Relaxed surfaces of SiF4 (I4/mmm)

Miller indices refer to the conventional cell with roughly a = 3.6 Å, c = 8.7 Å. A slab's termination, or an adsorbate's site, needn't be the most stable one. Unless it was free, the lattice is the bulk crystal's, which may come from another functional.

A (001) slab (16 F and 4 Si atoms), relaxed in r2SCAN+rVV10:
20
Lattice="3.5524 0 0 0 3.5524 0 0 0 29.0394" pbc="T T F"
F 0 0 6.842
Si 0 0 8.422
F 1.776 0 8.425
F 0 1.776 8.425
F 0 0 10.002
F 1.776 1.776 10.912
F 1.776 0 12.492
F 0 1.776 12.492
Si 1.776 1.776 12.492
F 1.776 1.776 14.072
F 0 0 14.967
Si 0 0 16.548
F 1.776 0 16.548
F 0 1.776 16.548
F 0 0 18.128
F 1.776 1.776 19.037
F 1.776 0 20.614
F 0 1.776 20.614
Si 1.776 1.776 20.618
F 1.776 1.776 22.197
